Relaxed structures from a DFT study of interstitial H in amorphous In-Ga-Zn oxide (In:Ga:Zn = 1:3:2)

They can include metastable forms and reference structures, such as a clean host or a free molecule. Learned potentials proposed many of the starting structures, and made any amorphous part.

A periodic cell (Ga36HIn12O96Zn24, charge +1), relaxed in r2SCAN:
169
Lattice="12.9295 0 0 0 12.9295 0 0 0 12.9295" pbc="T T T"
Ga 4.037 6.593 0.044
Ga 1.095 7.869 0.046
O 1.749 11.415 0.115
O 6.803 1.934 0.482
O 2.048 2.064 0.53
Ga 3.848 1.977 0.653
O 0.328 6.331 0.704
O 5.45 7.575 0.698
O 4.666 10.481 0.777
O 4.208 0.179 0.945
In 8.533 3.337 0.87
O 5.984 5.022 0.961
In 11.252 6.208 1.206
Ga 7.157 6.474 1.204
O 3.158 5.669 1.382
Ga 10.991 9.827 1.424
O 1.528 8.771 1.615
O 0.293 0.626 1.747
O 7.231 12.185 1.711
O 10.339 12.514 1.668
Ga 1.341 10.621 1.757
O 8.449 5.071 2.03
O 10.732 8.033 2.028
Ga 6.873 1.072 2.096
Ga 4.599 4.785 2.133
Zn 1.336 5.295 2.077
O 9.254 10.012 2.106
O 12.428 10.816 2.065
Ga 1.302 2.076 2.229
O 4.269 2.988 2.152
O 8.414 1.974 2.544
In 4.977 11.707 2.51
Ga 8.876 11.735 2.49
O 7.394 7.694 2.583
O 0.577 3.651 2.693
Ga 11.914 12.706 2.666
O 2.671 11.43 2.804
O 11.201 5.236 3.064
Ga 9.065 8.347 3.084
Ga 2.194 8.04 3.238
O 5.633 0.737 3.45
O 3.941 8.453 3.448
Zn 5.639 7.647 3.518
O 5.122 5.685 3.608
O 11.229 1.32 3.716
O 2.282 1.413 3.723
Ga 9.284 5.029 3.657
Zn 11.9 3.445 3.799
O 1.487 6.422 3.781
Zn 4.083 2.065 3.865
Ga 1.87 12.56 4.022
Ga 9.399 1.534 4.066
O 9.088 12.46 4.146
O 9.484 6.82 4.278
O 5.466 10.739 4.256
O 0.031 12.426 4.301
O 1.603 9.386 4.364
O 9.878 3.483 4.546
Zn 11.495 6.515 4.539
O 8.951 9.42 4.661
In 3.614 9.966 4.955
Zn 6.998 9.877 5.12
In 5.809 4.673 5.192
O 7.869 4.923 5.238
Zn 6.27 1.196 5.325
O 6.448 7.983 5.327
Ga 12.136 0.789 5.439
O 8.109 1.72 5.436
O 5.002 2.793 5.403
Ga 1.435 5.801 5.545
O 2.791 11.954 5.516
O 12.466 2.683 5.619
Zn 8.012 6.903 5.614
O 12.566 5.327 5.714
Zn 0.426 9.017 5.741
O 11.661 8.051 5.766
Ga 9.455 11.756 5.837
Ga 8.546 3.366 6.145
O 2.401 4.366 6.13
Ga 10.016 8.862 6.069
O 10.589 0.24 6.298
O 7.74 11.223 6.362
O 3.847 8.915 6.707
O 10.496 10.491 6.741
O 0.586 0.589 6.797
In 1.351 2.607 6.767
Ga 11.652 3.975 6.826
O 1.236 7.262 6.777
O 5.228 5.608 6.922
Zn 5.258 7.648 6.894
Ga 1.552 11.946 6.89
O 5.889 0.551 7.141
O 9.01 7.72 7.091
O 0.56 10.428 7.067
O 10.019 3.049 7.298
Zn 3.972 3.969 7.271
O 10.742 5.465 7.524
In 12.257 6.821 7.637
Zn 4.009 0.498 7.706
O 7.377 3.517 7.677
Zn 9.963 1.213 7.826
O 3.079 2.22 7.842
Ga 7.01 12.106 7.756
Zn 2.51 8.263 7.894
O 0.038 3.554 8.152
O 2.725 12.093 8.293
In 11.881 10.46 8.371
O 8.455 0.046 8.513
Zn 6.45 2.021 8.549
Zn 6.428 5.117 8.467
O 6.354 7.84 8.47
Zn 9.433 4.549 8.575
Ga 8.163 7.629 8.696
O 11.839 8.448 8.893
O 6.061 11.167 9.03
O 4.814 4.108 9.131
O 8.127 5.859 9.339
O 3.359 7.001 9.287
O 2.298 9.412 9.521
O 10.768 0.812 9.562
O 4.771 0.943 9.56
H 9.567 10.102 9.646
O 12.825 6.082 9.729
Zn 6.36 9.336 9.709
O 10.257 10.834 9.71
Ga 0.413 4.316 9.805
Ga 2.064 11.227 9.783
Ga 3.667 5.341 9.946
O 8.394 8.986 9.934
O 0.194 11.45 9.866
Ga 9.437 12.493 10.012
In 3.181 2.246 10.106
O 2.237 4.15 10.095
Ga 5.052 12.153 10.187
In 12.682 0.829 10.264
O 7.163 1.84 10.323
O 10 3.97 10.344
Ga 12.089 7.617 10.545
Ga 3.385 8.369 10.55
O 1.733 0.868 10.735
Zn 8.718 2.607 10.902
O 12.657 3.032 10.997
O 3.495 11.54 10.96
O 5.015 9.046 11.074
O 10.484 7.249 11.346
In 9.046 5.676 11.368
O 4.541 5.56 11.541
Zn 12.279 10.76 11.636
O 0.1 8.734 11.7
O 8.916 12.584 11.726
Ga 6.136 1.403 11.752
Ga 11.114 3.466 11.799
O 5.898 12.516 11.777
O 4.585 2.511 11.926
O 7.745 4.098 11.96
In 9.083 8.811 11.957
Zn 5.835 4.26 12.077
O 12.181 12.753 12.062
O 2.752 7.673 12.165
O 9.948 2.196 12.532
O 7.359 9.842 12.554
O 10.703 10.025 12.562
Zn 7.465 11.73 12.644
O 8.183 7.02 12.703
Zn 10.434 0.271 12.803
Zn 1.039 0.397 12.825
Ga 5.676 9.196 12.822
Ga 3.582 11.682 12.809
O 10.471 4.775 12.918

A periodic cell (Ga36HIn12O96Zn24, charge +1), relaxed in HSE06:
169
Lattice="12.9295 0 0 0 12.9295 0 0 0 12.9295" pbc="T T T"
Ga 4.037 6.611 0.063
Ga 1.091 7.856 0.061
O 1.749 11.414 0.12
O 6.793 1.915 0.475
O 2.054 2.042 0.534
Ga 3.849 1.965 0.648
O 0.346 6.326 0.747
O 5.466 7.581 0.683
O 4.675 10.483 0.771
O 4.215 0.168 0.935
In 8.475 3.325 0.888
O 6.02 5.021 0.978
Ga 7.178 6.486 1.187
In 11.288 6.183 1.268
O 3.188 5.667 1.397
Ga 10.989 9.805 1.417
O 1.525 8.766 1.625
O 0.268 0.638 1.736
O 7.252 12.169 1.704
O 10.339 12.523 1.671
Ga 1.334 10.613 1.752
O 8.497 5.063 2.009
O 10.727 8.016 2.018
O 12.422 10.807 2.049
Ga 6.867 1.039 2.083
O 4.281 2.986 2.131
Ga 4.628 4.778 2.134
Zn 1.369 5.282 2.1
O 9.277 10.01 2.13
Ga 1.302 2.062 2.224
O 8.389 1.962 2.547
In 4.96 11.689 2.51
Ga 8.889 11.73 2.492
O 7.405 7.677 2.581
O 0.589 3.636 2.692
Ga 11.912 12.704 2.662
O 2.66 11.426 2.79
O 11.208 5.216 3.095
Ga 9.07 8.336 3.084
Ga 2.195 8.04 3.247
O 5.633 0.7 3.431
Zn 5.64 7.618 3.527
O 3.941 8.439 3.459
O 5.146 5.654 3.617
O 11.225 1.32 3.723
O 2.292 1.388 3.697
Ga 9.279 5.017 3.657
Zn 4.094 2.043 3.829
Zn 11.908 3.426 3.803
O 1.514 6.418 3.797
Ga 1.87 12.546 4.019
Ga 9.393 1.531 4.06
O 9.101 12.45 4.148
O 5.45 10.726 4.247
O 9.487 6.803 4.273
O 0.03 12.431 4.284
O 1.611 9.375 4.379
O 9.859 3.471 4.538
Zn 11.477 6.502 4.578
O 8.946 9.394 4.667
In 3.617 9.944 4.963
Zn 6.999 9.882 5.119
In 5.811 4.641 5.202
O 7.862 4.916 5.229
Zn 6.276 1.192 5.32
O 6.452 7.984 5.322
Ga 12.141 0.791 5.431
O 8.119 1.71 5.441
O 5.019 2.769 5.355
O 2.785 11.925 5.504
O 12.465 2.684 5.629
Ga 1.434 5.807 5.556
Zn 8.016 6.903 5.606
O 12.572 5.328 5.73
O 11.657 8.055 5.779
Zn 0.42 9.031 5.753
Ga 9.462 11.761 5.842
Ga 8.547 3.363 6.135
O 2.386 4.369 6.148
Ga 10.012 8.861 6.079
O 10.607 0.233 6.303
O 7.745 11.235 6.364
O 3.845 8.9 6.708
O 10.491 10.489 6.744
O 0.619 0.602 6.753
In 1.351 2.613 6.777
Ga 11.661 3.976 6.839
O 1.235 7.26 6.787
O 5.224 5.596 6.904
Zn 5.266 7.64 6.881
Ga 1.56 11.951 6.883
O 5.892 0.552 7.15
O 9.007 7.717 7.095
O 0.54 10.459 7.062
O 10.016 3.066 7.296
Zn 3.938 4.023 7.315
O 10.769 5.47 7.536
O 7.363 3.519 7.649
In 12.269 6.826 7.645
Zn 4.01 0.522 7.726
Zn 9.971 1.222 7.815
Ga 7.01 12.107 7.758
O 3.073 2.241 7.857
Zn 2.52 8.251 7.912
O 0.045 3.55 8.158
O 2.716 12.104 8.294
In 11.879 10.461 8.371
O 8.443 0.064 8.52
Zn 6.497 2.005 8.536
Zn 6.425 5.115 8.462
O 6.35 7.826 8.463
Zn 9.451 4.572 8.583
Ga 8.158 7.63 8.699
O 11.897 8.46 8.879
O 6.04 11.178 9.018
O 4.8 4.154 9.145
O 8.124 5.862 9.336
O 3.336 7.002 9.326
O 10.787 0.798 9.54
O 2.305 9.423 9.53
O 4.755 0.946 9.579
H 9.541 10.118 9.617
O 12.823 6.076 9.731
Zn 6.335 9.337 9.68
O 10.237 10.837 9.684
Ga 0.413 4.314 9.81
Ga 2.057 11.232 9.78
O 8.363 9.015 9.905
O 0.186 11.44 9.874
Ga 3.653 5.349 9.987
Ga 9.446 12.503 10.001
In 3.167 2.244 10.11
O 2.233 4.145 10.115
Ga 5.04 12.154 10.187
In 12.671 0.843 10.28
O 7.151 1.876 10.331
O 9.981 3.965 10.351
Ga 12.08 7.612 10.53
Ga 3.374 8.379 10.57
O 1.712 0.885 10.72
Zn 8.703 2.624 10.944
O 12.635 3.038 10.992
O 3.485 11.551 10.964
O 5.009 9.053 11.072
O 10.41 7.293 11.182
In 9.055 5.686 11.368
O 4.527 5.563 11.574
Zn 12.252 10.765 11.632
Ga 6.118 1.402 11.737
O 0.074 8.692 11.722
O 8.93 12.615 11.713
Ga 11.108 3.502 11.802
O 5.912 12.517 11.758
O 4.578 2.51 11.926
In 9.071 8.816 11.911
O 7.75 4.118 11.983
Zn 5.831 4.267 12.091
O 12.167 12.766 12.057
O 2.751 7.685 12.187
O 7.369 9.847 12.543
O 9.948 2.252 12.577
O 10.692 10.002 12.558
Zn 7.481 11.737 12.629
O 8.195 7.033 12.688
Zn 10.429 0.311 12.817
Zn 1.028 0.386 12.83
Ga 5.688 9.203 12.811
Ga 3.577 11.674 12.812
O 10.541 4.879 12.85

A periodic cell (Ga36In12O96Zn24), relaxed in r2SCAN:
168
Lattice="12.9295 0 0 0 12.9295 0 0 0 12.9295" pbc="T T T"
Ga 4.037 6.615 0.068
Ga 1.048 7.809 0.076
O 1.781 11.45 0.117
O 6.805 1.894 0.462
O 2.09 2.047 0.532
Ga 3.89 1.965 0.639
O 5.491 7.565 0.677
O 0.368 6.278 0.821
O 4.674 10.462 0.769
O 4.257 0.171 0.945
In 8.416 3.351 0.882
O 6.121 4.981 0.978
Ga 7.22 6.517 1.165
In 11.288 6.158 1.33
O 3.237 5.625 1.399
Ga 11.008 9.769 1.433
O 1.507 8.767 1.62
O 0.285 0.623 1.72
Ga 1.332 10.623 1.716
O 7.252 12.158 1.711
O 10.326 12.548 1.663
O 8.611 5.106 1.98
Ga 6.863 1.032 2.086
O 4.352 2.959 2.135
Ga 4.702 4.755 2.122
Zn 1.421 5.25 2.127
O 10.779 8.003 2.108
O 12.423 10.815 2.051
Ga 1.321 2.043 2.215
O 9.302 9.999 2.167
In 4.979 11.668 2.51
Ga 8.897 11.721 2.493
O 8.36 1.991 2.571
O 7.414 7.673 2.598
Ga 11.912 12.699 2.646
O 0.615 3.615 2.711
O 2.666 11.399 2.799
Ga 9.085 8.328 3.116
O 11.231 5.176 3.152
Ga 2.179 8.044 3.242
O 5.638 0.676 3.446
Zn 5.642 7.598 3.524
O 3.939 8.418 3.459
O 5.188 5.629 3.62
O 11.225 1.324 3.711
O 2.294 1.369 3.702
Ga 9.282 4.997 3.685
Zn 4.095 2.008 3.827
Zn 11.917 3.388 3.794
O 1.534 6.404 3.794
Ga 1.862 12.523 4.021
Ga 9.386 1.527 4.07
O 9.115 12.45 4.151
O 9.489 6.788 4.298
O 5.456 10.708 4.258
O 0.018 12.423 4.285
O 1.596 9.368 4.391
O 9.853 3.449 4.577
Zn 11.479 6.496 4.604
O 8.931 9.379 4.697
In 3.607 9.945 4.962
Zn 6.994 9.859 5.124
In 5.802 4.581 5.23
O 7.855 4.912 5.208
Zn 6.273 1.141 5.332
O 6.431 7.968 5.328
Ga 12.127 0.775 5.439
O 4.99 2.708 5.37
O 8.108 1.681 5.455
O 2.78 11.928 5.517
O 12.443 2.675 5.627
Ga 1.462 5.809 5.556
Zn 7.999 6.889 5.615
O 12.599 5.33 5.755
O 11.645 8.061 5.782
Zn 0.41 9.035 5.775
Ga 9.438 11.773 5.867
O 2.387 4.346 6.138
Ga 9.996 8.861 6.123
Ga 8.507 3.349 6.151
O 10.587 0.253 6.323
O 7.706 11.245 6.332
O 3.84 8.935 6.739
O 0.602 0.592 6.77
In 1.344 2.599 6.771
Ga 11.627 3.952 6.826
O 1.268 7.273 6.77
Zn 5.198 7.607 6.844
O 10.453 10.5 6.781
O 5.12 5.587 6.874
Ga 1.557 11.942 6.91
O 8.97 7.708 7.109
O 0.518 10.464 7.072
O 5.907 0.534 7.166
O 9.956 3.06 7.337
Zn 3.925 4 7.325
O 7.201 3.541 7.544
O 10.73 5.471 7.455
In 12.281 6.8 7.616
Zn 4.027 0.513 7.713
Ga 7.015 12.069 7.785
Zn 9.931 1.209 7.863
O 3.077 2.23 7.863
Zn 2.483 8.305 7.928
O 0.006 3.503 8.161
O 2.749 12.11 8.293
Zn 6.374 5.207 8.442
In 11.846 10.489 8.416
Zn 6.409 2.066 8.531
O 6.268 7.634 8.453
O 8.511 12.847 8.529
Zn 9.479 4.605 8.589
Ga 8.117 7.601 8.715
O 12.002 8.462 8.825
O 5.971 11.122 8.975
O 4.803 4.156 9.16
O 8.107 5.811 9.314
O 3.28 7.022 9.339
O 2.277 9.464 9.548
O 10.708 0.938 9.624
O 4.786 0.963 9.575
Zn 6.196 9.243 9.61
O 12.783 6.039 9.685
Ga 0.404 4.299 9.797
Ga 2.063 11.29 9.811
O 0.236 11.577 9.838
O 8.127 8.981 9.893
Ga 3.646 5.369 9.979
O 10.529 10.896 9.963
Ga 9.527 12.413 10.032
In 3.186 2.258 10.125
O 2.229 4.159 10.095
In 12.668 0.874 10.236
Ga 5.062 12.151 10.17
O 7.192 1.882 10.277
O 10.02 3.968 10.334
Ga 12.056 7.602 10.479
Ga 3.302 8.391 10.601
O 1.728 0.903 10.745
Zn 8.785 2.567 10.888
O 10.302 7.343 10.907
O 12.674 3.041 11.018
O 3.51 11.576 10.968
O 4.959 9.036 11.083
In 9.059 5.703 11.345
Zn 11.91 10.948 11.463
O 4.533 5.568 11.573
Ga 6.164 1.41 11.696
O 0.029 8.574 11.73
O 5.938 12.522 11.74
O 8.92 12.681 11.727
Ga 11.138 3.535 11.8
In 9.067 8.892 11.751
O 4.614 2.523 11.914
O 7.766 4.101 11.929
Zn 5.863 4.293 12.044
O 12.138 12.86 12.058
O 2.728 7.666 12.218
O 9.958 2.322 12.613
O 7.382 9.862 12.582
O 10.673 9.959 12.596
Zn 7.508 11.746 12.625
O 8.251 7.074 12.685
Zn 1.035 0.396 12.787
Zn 10.411 0.395 12.834
O 10.624 4.994 12.755
Ga 5.706 9.201 12.796
Ga 3.605 11.688 12.813

A periodic cell (Ga36In12O96Zn24), relaxed in HSE06:
168
Lattice="12.9295 0 0 0 12.9295 0 0 0 12.9295" pbc="T T T"
Ga 4.048 6.616 0.08
Ga 1.062 7.786 0.088
O 1.784 11.451 0.124
O 6.797 1.892 0.461
O 2.089 2.035 0.543
Ga 3.885 1.958 0.638
O 5.495 7.579 0.67
O 0.384 6.267 0.847
O 4.682 10.473 0.767
O 4.258 0.166 0.938
In 8.402 3.339 0.892
O 6.102 5.004 0.978
Ga 7.217 6.521 1.159
In 11.314 6.156 1.333
O 3.246 5.63 1.409
Ga 11.007 9.761 1.419
O 1.509 8.758 1.627
O 0.269 0.632 1.718
Ga 1.329 10.611 1.71
O 7.273 12.151 1.702
O 10.333 12.549 1.666
O 8.587 5.081 1.98
O 12.422 10.804 2.038
Ga 6.865 1.011 2.074
O 4.349 2.962 2.122
Ga 4.7 4.754 2.129
Zn 1.433 5.239 2.149
O 10.766 7.995 2.078
Ga 1.321 2.032 2.22
O 9.321 10.002 2.18
In 4.961 11.662 2.511
Ga 8.908 11.721 2.493
O 8.36 1.969 2.558
O 7.42 7.667 2.592
Ga 11.914 12.695 2.645
O 0.624 3.601 2.723
O 2.656 11.393 2.79
O 11.223 5.177 3.141
Ga 9.086 8.325 3.107
Ga 2.181 8.042 3.249
O 5.643 0.655 3.429
Zn 5.64 7.583 3.531
O 3.937 8.412 3.466
O 5.197 5.611 3.627
O 2.306 1.346 3.685
O 11.226 1.319 3.718
Ga 9.279 4.995 3.671
Zn 4.107 1.994 3.803
Zn 11.918 3.392 3.8
O 1.553 6.401 3.81
Ga 1.863 12.51 4.02
Ga 9.388 1.526 4.059
O 5.439 10.702 4.249
O 9.124 12.444 4.152
O 9.489 6.779 4.284
O 0.019 12.424 4.274
O 1.602 9.354 4.402
O 9.844 3.447 4.556
Zn 11.464 6.489 4.616
O 8.928 9.36 4.696
In 3.608 9.927 4.968
Zn 6.993 9.87 5.12
In 5.811 4.571 5.23
O 7.854 4.909 5.206
Zn 6.281 1.147 5.33
O 5.01 2.706 5.333
O 6.435 7.974 5.322
Ga 12.132 0.778 5.431
O 8.118 1.684 5.446
O 2.769 11.898 5.509
O 12.444 2.676 5.637
Ga 1.448 5.81 5.566
Zn 8.006 6.896 5.603
O 12.59 5.326 5.746
O 11.639 8.061 5.79
Zn 0.4 9.046 5.779
Ga 9.448 11.774 5.867
Ga 8.515 3.351 6.138
Ga 9.992 8.862 6.124
O 2.368 4.349 6.155
O 10.603 0.244 6.324
O 7.717 11.251 6.337
O 0.628 0.599 6.733
O 3.832 8.911 6.73
In 1.342 2.602 6.781
Ga 11.641 3.959 6.834
O 1.252 7.264 6.785
Zn 5.214 7.605 6.839
O 10.453 10.496 6.779
O 5.135 5.577 6.861
Ga 1.557 11.941 6.906
O 8.97 7.707 7.109
O 0.5 10.479 7.073
O 5.909 0.532 7.169
O 9.962 3.078 7.323
Zn 3.904 4.033 7.343
O 7.213 3.532 7.535
O 10.759 5.476 7.477
In 12.281 6.816 7.631
Zn 4.024 0.524 7.726
Zn 9.949 1.221 7.846
Ga 7.021 12.074 7.785
O 3.072 2.24 7.867
Zn 2.494 8.283 7.939
O 0.016 3.507 8.162
O 2.743 12.108 8.29
Zn 6.379 5.187 8.436
O 6.275 7.654 8.447
In 11.845 10.482 8.419
Zn 6.442 2.047 8.523
O 8.5 12.88 8.531
Zn 9.492 4.616 8.595
Ga 8.115 7.6 8.713
O 12.003 8.464 8.843
O 5.976 11.137 8.979
O 4.79 4.184 9.159
O 8.107 5.815 9.312
O 3.273 7.018 9.363
O 10.734 0.936 9.598
O 4.772 0.963 9.583
Zn 6.206 9.252 9.612
O 2.286 9.46 9.555
O 12.784 6.037 9.688
Ga 0.406 4.3 9.801
Ga 2.06 11.28 9.804
O 0.238 11.579 9.837
O 8.133 8.973 9.895
O 10.527 10.924 9.938
Ga 3.638 5.369 10.004
Ga 9.533 12.441 10.018
In 3.176 2.256 10.12
O 2.229 4.153 10.104
In 12.667 0.878 10.244
Ga 5.054 12.153 10.171
O 7.173 1.909 10.291
O 9.998 3.974 10.347
Ga 12.047 7.587 10.49
Ga 3.305 8.392 10.613
O 1.712 0.931 10.738
Zn 8.758 2.592 10.923
O 10.288 7.339 10.896
O 12.652 3.055 11.012
O 3.501 11.586 10.968
O 4.959 9.046 11.083
In 9.055 5.707 11.351
Zn 11.869 10.979 11.454
O 4.527 5.566 11.587
Ga 6.147 1.409 11.696
In 9.058 8.877 11.749
O 5.942 12.524 11.729
O 8.931 12.695 11.714
Ga 11.128 3.556 11.802
O 0.021 8.52 11.755
O 4.604 2.517 11.916
O 7.764 4.117 11.957
Zn 5.853 4.287 12.062
O 12.127 12.876 12.053
O 2.741 7.669 12.231
O 9.956 2.349 12.631
O 7.385 9.864 12.566
O 10.662 9.947 12.583
Zn 7.516 11.749 12.61
O 10.648 5.031 12.741
O 8.241 7.072 12.676
Zn 1.026 0.392 12.794
Zn 10.404 0.417 12.843
Ga 5.71 9.21 12.791
Ga 3.602 11.685 12.813

A periodic cell (Ga36HIn12O96Zn24, charge +1), relaxed in r2SCAN:
169
Lattice="12.9295 0 0 0 12.9295 0 0 0 12.9295" pbc="T T T"
Ga 1.055 7.831 0.034
Ga 4.044 6.608 0.058
O 1.799 11.424 0.143
O 6.833 1.929 0.471
O 2.073 2.026 0.506
Ga 3.877 1.966 0.631
O 0.338 6.293 0.748
O 5.465 7.574 0.722
O 4.7 10.477 0.799
In 8.511 3.362 0.851
O 4.249 0.175 0.951
O 6.049 5.013 0.96
Ga 7.205 6.492 1.189
In 11.273 6.167 1.298
O 3.2 5.649 1.389
Ga 11.018 9.77 1.456
O 1.519 8.748 1.606
Ga 1.339 10.605 1.742
O 7.265 12.189 1.719
O 10.35 12.536 1.666
O 0.354 0.552 1.775
O 8.521 5.088 2.017
Ga 6.915 1.084 2.094
O 4.298 2.973 2.131
Ga 4.655 4.767 2.122
Zn 1.379 5.239 2.059
O 10.773 7.997 2.113
O 12.435 10.795 2.091
Ga 1.323 2.046 2.199
O 9.301 9.999 2.169
In 5.074 11.733 2.481
Ga 8.912 11.725 2.495
O 8.432 2.006 2.551
O 7.399 7.681 2.602
O 0.577 3.61 2.656
Ga 11.92 12.686 2.668
O 2.676 11.363 2.855
O 11.208 5.178 3.125
Ga 9.076 8.326 3.111
Ga 2.146 7.988 3.222
O 5.671 0.732 3.442
Zn 5.633 7.599 3.503
O 3.899 8.36 3.53
O 5.154 5.636 3.621
O 11.242 1.326 3.712
O 2.297 1.4 3.701
Ga 9.27 4.995 3.687
Zn 4.099 2.039 3.834
Zn 11.908 3.391 3.78
O 1.481 6.365 3.763
Ga 1.842 12.568 4
Ga 9.406 1.531 4.075
O 5.453 10.715 4.229
O 9.128 12.453 4.153
O 9.474 6.786 4.294
O 0.013 12.415 4.32
O 1.561 9.324 4.368
O 9.865 3.462 4.596
Zn 11.469 6.496 4.575
O 8.909 9.369 4.695
In 3.53 10.047 4.767
Zn 6.988 9.865 5.109
In 5.801 4.602 5.22
O 7.849 4.913 5.23
Zn 6.274 1.171 5.341
O 6.393 7.976 5.33
O 8.111 1.689 5.439
O 4.975 2.736 5.398
Ga 12.123 0.783 5.453
Ga 1.449 5.785 5.529
O 2.759 11.95 5.503
O 12.446 2.683 5.623
Zn 7.988 6.9 5.604
Zn 0.35 9.068 5.741
O 12.585 5.343 5.759
O 11.625 8.056 5.77
Ga 9.439 11.78 5.87
O 2.39 4.345 6.13
Ga 9.978 8.863 6.121
Ga 8.515 3.345 6.155
O 10.578 0.265 6.33
O 7.707 11.236 6.329
O 1.283 7.277 6.732
O 0.586 0.593 6.801
In 1.332 2.604 6.779
Ga 11.61 3.95 6.82
O 3.833 9.085 6.783
O 10.463 10.5 6.763
O 5.152 5.596 6.902
Zn 5.25 7.576 6.865
Ga 1.543 11.948 6.906
O 8.944 7.715 7.107
O 0.534 10.446 7.071
O 5.905 0.518 7.151
Zn 3.937 3.961 7.293
O 9.951 3.059 7.354
O 10.707 5.475 7.441
H 4.158 9.777 7.383
O 7.205 3.485 7.552
In 12.265 6.794 7.588
Zn 4.021 0.513 7.699
O 3.066 2.215 7.85
Ga 7.022 12.069 7.779
Zn 9.933 1.209 7.882
Zn 2.342 8.224 8.004
O 12.924 3.518 8.153
O 2.798 12.044 8.251
In 11.85 10.486 8.406
Zn 6.411 2.014 8.542
Zn 6.393 5.082 8.454
O 6.244 7.846 8.452
O 8.519 12.827 8.536
Zn 9.471 4.628 8.591
Ga 8.068 7.629 8.701
O 11.997 8.452 8.808
O 5.939 11.135 8.958
O 4.78 4.125 9.145
O 8.057 5.83 9.29
O 3.316 7.028 9.313
O 2.373 9.478 9.509
O 10.708 0.936 9.643
O 4.786 0.97 9.554
O 12.81 6.057 9.659
Zn 6.286 9.332 9.732
Ga 0.403 4.306 9.789
Ga 2.085 11.308 9.805
O 0.261 11.559 9.822
O 8.194 8.957 9.939
Ga 3.647 5.363 9.965
O 10.564 10.888 9.968
Ga 9.544 12.39 10.038
In 3.191 2.267 10.115
O 2.228 4.164 10.086
In 12.674 0.863 10.242
Ga 5.065 12.178 10.18
O 7.202 1.864 10.284
O 10.017 4 10.336
Ga 12.074 7.606 10.469
Ga 3.363 8.393 10.597
O 1.744 0.882 10.698
Zn 8.803 2.556 10.863
O 12.675 3.053 11.014
O 10.369 7.296 11.036
O 3.519 11.58 10.977
O 4.989 9.056 11.128
In 9.031 5.701 11.348
O 4.546 5.58 11.547
Zn 11.965 10.892 11.461
Ga 6.19 1.421 11.724
O 0.075 8.633 11.668
O 5.946 12.531 11.749
O 8.934 12.641 11.731
Ga 11.135 3.528 11.796
In 9.097 8.868 11.81
O 4.621 2.517 11.915
O 7.76 4.095 11.924
Zn 5.857 4.285 12.056
O 12.17 12.826 12.061
O 2.739 7.662 12.188
O 9.973 2.269 12.562
O 7.396 9.855 12.6
O 10.703 9.951 12.615
Zn 7.513 11.738 12.626
O 8.23 7.06 12.703
Zn 10.433 0.349 12.821
Zn 1.041 0.36 12.804
Ga 5.722 9.197 12.847
Ga 3.616 11.676 12.826
O 10.517 4.886 12.854
